Relaxed structures from a DFT study of these cases:
- the reaction Ni(py)* + pyridine(g) → Ni(py)2* (py = pyridine) at the added Ni atom (originally bonded to 4 Cl) on NiCl2(10-14) with one added NiCl2 unit
- the reaction Ni(py)2* + 2 Cl* → NiCl2(py)2(g) (py = pyridine) at the added Ni atom (originally bonded to 4 Cl) on NiCl2(10-14) with one added NiCl2 unit
- the reaction Ni* + 2 Cl* → NiCl2(g) at the added Ni atom (originally bonded to 4 Cl) on NiCl2(10-14) with one added NiCl2 unit
- the reaction Ni* + 2 Cl* + 2 pyridine(g) → NiCl2(py)2(g) (py = pyridine) at the added Ni atom (originally bonded to 4 Cl) on NiCl2(10-14) with one added NiCl2 unit
- the etch reaction NiCl2(s) + 2 pyridine(g) → NiCl2(py)2(g) (py = pyridine) of bulk NiCl2 (R-3m)
- the added Ni atom (originally bonded to 4 Cl) carrying 1 py (py = pyridine) on NiCl2(10-14) with one added NiCl2 unit
- the added Ni atom (originally bonded to 4 Cl) carrying 2 py (py = pyridine) on NiCl2(10-14) with one added NiCl2 unit

They can include metastable forms and reference structures, such as a clean host or a free molecule. Learned potentials proposed many of the starting structures, and made any amorphous part.

A slab (C10Cl50H10N2Ni25, net moment 50 μB), relaxed in r2SCAN+rVV10 with the first 18 atoms held:
97
Lattice="12.4831 0 0 -4.6805 11.5724 0 0 0 30" pbc="T T F"
Cl 9.55 1.821 6
Cl 6.689 3.749 6
Cl 3.828 5.678 6
Cl 0.968 7.607 6
Cl -1.893 9.536 6
Cl 7.73 11.464 6
Cl 4.924 1.132 6.312
Cl 2.064 3.06 6.312
Cl -0.797 4.989 6.312
Cl 8.825 6.918 6.312
Cl 5.965 8.847 6.312
Cl 3.104 10.775 6.312
Ni 7.295 1.563 6.384
Ni 4.435 3.492 6.384
Ni 1.574 5.42 6.384
Ni -1.287 7.349 6.384
Ni 8.336 9.278 6.384
Ni 5.475 11.207 6.384
Cl 2.521 0.642 8.73
Ni 4.873 1.052 8.704
Cl 7.231 1.462 8.702
Ni 1.999 2.976 8.708
Cl 4.364 3.389 8.699
Ni -0.868 4.9 8.734
Cl 1.494 5.316 8.7
Ni 8.764 6.819 8.738
Cl -1.363 7.24 8.704
Cl 3.556 8.364 8.75
Ni 5.91 8.753 8.72
Cl 8.265 9.164 8.702
Cl 0.7 10.288 8.736
Ni 3.053 10.695 8.71
Cl 5.407 11.1 8.702
Cl -0.357 2.576 8.761
Cl 9.27 4.497 8.802
Cl 6.419 6.42 8.779
Cl 0.141 0.156 11.134
Ni 2.482 0.585 11.102
Cl 4.828 0.983 11.087
Cl 1.966 2.91 11.084
Cl -0.895 4.843 11.13
Cl 8.717 6.775 11.137
Ni 3.516 8.308 11.134
Cl 5.86 8.696 11.11
Ni 0.659 10.231 11.109
Cl 3.003 10.63 11.098
Ni -0.388 2.51 11.154
Ni 9.225 4.431 11.224
Cl 3.997 5.978 11.156
Ni 6.371 6.358 11.179
Cl 1.153 7.886 11.172
Cl -1.695 9.802 11.166
Cl 9.756 2.105 11.278
Cl 6.876 4.036 11.296
Ni 0.07 0.058 13.442
Cl 2.451 0.516 13.504
Cl -0.339 2.408 13.548
Ni 3.916 5.86 13.464
Ni 1.097 7.806 13.482
Ni -1.74 9.742 13.48
Cl 0.625 10.183 13.514
Cl 9.186 4.389 13.599
Cl 6.249 6.334 13.589
Cl 3.443 8.238 13.569
Ni 9.772 2.024 13.699
Cl 4.444 3.647 13.701
Ni 6.782 3.986 13.735
Cl 5.64 11.302 13.736
Cl 7.408 1.658 13.853
Cl 1.671 5.623 13.918
Cl -1.135 7.577 13.978
Cl 8.512 9.474 13.953
H 4.563 2.076 16.067
Cl 9.852 2.119 16.056
Cl 6.733 3.996 16.115
C 4.731 1.04 16.34
Ni 7.601 1.89 16.279
H 2.665 0.505 16.447
C 3.683 0.153 16.544
N 6.009 0.659 16.453
C 1.603 10.948 16.732
C -0.716 10.4 16.839
H 2.654 10.68 16.782
C 0.613 10.002 16.926
H -1.515 9.682 16.979
H 0.882 8.972 17.124
N 7.732 1.894 18.341
H 9.557 0.947 18.391
H 5.922 2.863 18.459
C 8.754 1.339 19.004
C 6.718 2.416 19.042
C 8.797 1.285 20.388
C 6.69 2.408 20.426
H 9.645 0.826 20.878
H 5.851 2.85 20.947
C 7.748 1.83 21.113
H 7.755 1.807 22.196

A slab (C10Cl50H10N2Ni25, net moment 50 μB), relaxed in r2SCAN+rVV10 with the first 18 atoms held:
97
Lattice="12.4831 0 0 -4.6805 11.5724 0 0 0 30" pbc="T T F"
Cl 9.55 1.821 6
Cl 6.689 3.749 6
Cl 3.828 5.678 6
Cl 0.968 7.607 6
Cl -1.893 9.536 6
Cl 7.73 11.464 6
Cl 4.924 1.132 6.312
Cl 2.064 3.06 6.312
Cl -0.797 4.989 6.312
Cl 8.825 6.918 6.312
Cl 5.965 8.847 6.312
Cl 3.104 10.775 6.312
Ni 7.295 1.563 6.384
Ni 4.435 3.492 6.384
Ni 1.574 5.42 6.384
Ni -1.287 7.349 6.384
Ni 8.336 9.278 6.384
Ni 5.475 11.207 6.384
Ni 4.859 1.027 8.733
Cl 7.215 1.446 8.703
Cl -0.35 2.574 8.728
Ni 2.006 2.964 8.712
Cl 4.362 3.375 8.701
Cl 9.275 4.501 8.734
Ni -0.852 4.907 8.705
Cl 1.505 5.311 8.7
Cl 6.418 6.43 8.74
Ni 8.771 6.836 8.706
Cl -1.353 7.245 8.701
Ni 5.895 8.757 8.715
Cl 8.265 9.169 8.699
Ni 3.029 10.678 8.735
Cl 5.394 11.093 8.699
Cl 2.514 0.631 8.764
Cl 3.539 8.356 8.779
Cl 0.684 10.275 8.796
Cl 0.095 0.177 11.132
Cl 4.806 0.985 11.126
Cl 9.723 2.094 11.148
Ni -0.395 2.507 11.101
Cl 1.947 2.908 11.096
Ni 9.237 4.437 11.108
Cl -0.902 4.834 11.092
Ni 6.386 6.375 11.119
Cl 8.737 6.761 11.091
Cl 5.871 8.697 11.096
Cl 3.003 10.626 11.129
Ni 2.464 0.568 11.163
Cl 6.882 4.021 11.175
Cl 4.043 5.956 11.169
Ni 3.508 8.3 11.185
Ni 0.636 10.209 11.215
Cl 1.169 7.885 11.318
Cl -1.718 9.814 11.291
Ni 0.015 0.055 13.435
Ni 9.654 1.99 13.458
Cl -0.474 2.431 13.519
Ni 6.834 3.957 13.49
Cl 9.212 4.363 13.532
Ni 3.998 5.882 13.479
Cl 6.38 6.309 13.52
Cl 2.344 0.567 13.567
Cl 3.561 8.221 13.592
Cl 0.598 10.186 13.572
Cl 8.37 9.44 13.733
Ni -1.782 9.793 13.728
Cl 1.765 5.557 13.771
Ni 1.164 7.84 13.768
Cl 7.422 1.775 13.93
Cl -1.249 7.41 13.857
Cl 5.569 11.388 13.887
Cl 4.608 3.711 13.985
H -0.52 4.863 15.088
H 0.709 2.903 15.981
C -0.287 4.785 16.143
Cl 1.107 8.037 16.1
Cl -1.656 9.898 16.088
Ni -1.257 7.615 16.191
H 9.609 5.111 16.376
C 8.832 5.843 16.541
N 9.216 7.131 16.551
C 0.389 3.688 16.653
H 7.276 4.387 16.698
C 7.52 5.442 16.72
C 8.263 8.06 16.731
H 8.601 9.086 16.71
N -0.671 5.808 16.914
C 6.542 6.41 16.908
C 6.926 7.741 16.909
H 5.502 6.131 17.031
H 6.202 8.537 17.024
C 0.662 3.641 18.011
C -0.412 5.758 18.229
H 1.196 2.799 18.435
C 0.243 4.693 18.817
H -0.73 6.614 18.815
H 0.43 4.699 19.883

A slab (C10Cl50H10N2Ni25, net moment 50 μB), relaxed in r2SCAN+rVV10 with the first 18 atoms held:
97
Lattice="12.4831 0 0 -4.6805 11.5724 0 0 0 30" pbc="T T F"
Cl 9.55 1.821 6
Cl 6.689 3.749 6
Cl 3.828 5.678 6
Cl 0.968 7.607 6
Cl -1.893 9.536 6
Cl 7.73 11.464 6
Cl 4.924 1.132 6.312
Cl 2.064 3.06 6.312
Cl -0.797 4.989 6.312
Cl 8.825 6.918 6.312
Cl 5.965 8.847 6.312
Cl 3.104 10.775 6.312
Ni 7.295 1.563 6.384
Ni 4.435 3.492 6.384
Ni 1.574 5.42 6.384
Ni -1.287 7.349 6.384
Ni 8.336 9.278 6.384
Ni 5.475 11.207 6.384
Ni 4.869 1.055 8.731
Cl 7.226 1.465 8.707
Ni 1.997 2.97 8.727
Cl 4.359 3.387 8.705
Ni -0.857 4.893 8.721
Cl 1.502 5.312 8.702
Cl 6.41 6.427 8.733
Ni 8.768 6.817 8.703
Cl -1.358 7.238 8.703
Cl 3.558 8.369 8.744
Ni 5.912 8.767 8.704
Cl 8.268 9.166 8.7
Ni 3.049 10.703 8.72
Cl 5.405 11.108 8.703
Cl 2.524 0.646 8.774
Cl -0.351 2.571 8.771
Cl 9.279 4.485 8.764
Cl 0.698 10.301 8.768
Cl 0.116 0.174 11.146
Cl 4.826 0.986 11.14
Cl 1.962 2.907 11.119
Cl -0.889 4.836 11.111
Ni 6.375 6.367 11.11
Cl 8.715 6.762 11.075
Cl 1.183 7.885 11.137
Ni 3.532 8.314 11.118
Cl 5.865 8.698 11.088
Cl 3.006 10.631 11.116
Ni 2.47 0.582 11.171
Ni -0.412 2.502 11.185
Cl 6.86 4.036 11.18
Ni 9.237 4.421 11.166
Cl 4.011 5.962 11.165
Cl -1.684 9.834 11.211
Ni 0.655 10.236 11.158
Cl 9.74 2.124 11.32
Ni 0.001 0.031 13.447
Ni 1.148 7.78 13.434
Ni 6.815 3.948 13.497
Ni 3.982 5.883 13.476
Cl 6.318 6.328 13.517
Cl -1.197 7.337 13.464
Cl 2.374 0.463 13.6
Cl -0.37 2.402 13.571
Cl 9.153 4.498 13.554
Cl 3.485 8.234 13.554
Cl 8.376 9.333 13.573
Ni -1.801 9.714 13.613
Cl 0.601 10.06 13.584
Cl 7.358 1.784 13.868
Ni 9.692 2.032 13.909
Cl 1.722 5.622 13.897
Cl 5.605 11.316 13.892
Cl 4.552 3.722 13.956
H -1.024 4.66 15.088
Ni -2.365 7.233 15.419
Cl -1.833 9.367 15.99
C -0.675 4.979 16.061
Cl 9.838 2.377 16.151
N 8.422 6.818 16.315
H 7.736 8.764 16.256
H 0.516 3.244 16.386
H 8.938 4.797 16.431
N -1.124 6.156 16.512
C 7.459 7.741 16.476
C 8.14 5.524 16.561
C 0.2 4.193 16.796
C 6.876 5.11 16.941
C 6.177 7.399 16.869
H 5.431 8.177 16.968
H 6.699 4.054 17.102
C 5.876 6.062 17.092
H 4.873 5.763 17.373
C -0.722 6.596 17.719
C 0.624 4.647 18.031
H -1.114 7.555 18.031
C 0.153 5.871 18.5
H 1.307 4.056 18.628
H 0.456 6.262 19.462

A slab (C10Cl50H10N2Ni25, net moment 50 μB), relaxed in r2SCAN+rVV10 with the first 18 atoms held:
97
Lattice="12.4831 0 0 -4.6805 11.5724 0 0 0 30" pbc="T T F"
Cl 9.55 1.821 6
Cl 6.689 3.749 6
Cl 3.828 5.678 6
Cl 0.968 7.607 6
Cl -1.893 9.536 6
Cl 7.73 11.464 6
Cl 4.924 1.132 6.312
Cl 2.064 3.06 6.312
Cl -0.797 4.989 6.312
Cl 8.825 6.918 6.312
Cl 5.965 8.847 6.312
Cl 3.104 10.775 6.312
Ni 7.295 1.563 6.384
Ni 4.435 3.492 6.384
Ni 1.574 5.42 6.384
Ni -1.287 7.349 6.384
Ni 8.336 9.278 6.384
Ni 5.475 11.207 6.384
Ni 4.863 1.03 8.735
Cl 7.217 1.451 8.704
Cl -0.347 2.576 8.733
Ni 2.009 2.967 8.713
Cl 4.363 3.378 8.701
Cl 9.279 4.504 8.735
Ni -0.85 4.911 8.705
Cl 1.505 5.315 8.701
Cl 6.421 6.432 8.742
Ni 8.773 6.838 8.707
Cl -1.351 7.249 8.702
Ni 5.897 8.761 8.717
Cl 8.264 9.173 8.701
Ni 3.032 10.681 8.737
Cl 5.396 11.097 8.701
Cl 2.517 0.633 8.768
Cl 3.545 8.358 8.781
Cl 0.688 10.278 8.799
Cl 0.096 0.182 11.135
Cl 4.811 0.987 11.128
Ni -0.393 2.51 11.105
Cl 1.952 2.911 11.098
Ni 9.238 4.439 11.112
Cl -0.901 4.835 11.094
Ni 6.389 6.377 11.121
Cl 8.739 6.763 11.092
Cl 5.871 8.699 11.102
Cl 3.007 10.628 11.131
Ni 2.469 0.571 11.165
Cl 9.723 2.096 11.151
Cl 6.885 4.024 11.175
Cl 4.047 5.956 11.168
Ni 3.51 8.302 11.186
Ni 0.641 10.21 11.217
Cl 1.172 7.887 11.312
Cl -1.714 9.818 11.29
Ni 0.018 0.058 13.436
Ni 9.659 1.992 13.462
Cl -0.47 2.434 13.522
Ni 6.839 3.957 13.491
Cl 9.213 4.365 13.536
Ni 4 5.879 13.477
Cl 6.381 6.31 13.523
Cl 2.351 0.57 13.567
Cl 3.553 8.217 13.594
Cl 0.602 10.186 13.573
Cl 8.378 9.444 13.734
Ni -1.776 9.795 13.729
Cl 1.767 5.547 13.761
Ni 1.162 7.834 13.77
Cl 7.426 1.775 13.936
Cl -1.24 7.409 13.856
Cl 5.572 11.389 13.893
Cl 4.612 3.709 13.972
H -0.459 4.886 15.09
H 0.701 2.898 16.009
Cl 1.108 8.018 16.107
Cl -1.643 9.898 16.09
C -0.282 4.788 16.153
Ni -1.254 7.614 16.192
H 9.59 5.118 16.371
C 8.818 5.855 16.539
N 9.21 7.14 16.549
C 0.358 3.675 16.678
H 7.254 4.408 16.7
C 7.505 5.462 16.722
C 8.264 8.075 16.733
H 8.608 9.099 16.712
N -0.696 5.8 16.923
C 6.534 6.436 16.915
C 6.926 7.764 16.916
H 5.493 6.163 17.042
H 6.207 8.564 17.035
C 0.56 3.602 18.047
C -0.506 5.725 18.248
H 1.063 2.747 18.482
C 0.11 4.644 18.849
H -0.853 6.57 18.833
H 0.242 4.629 19.923
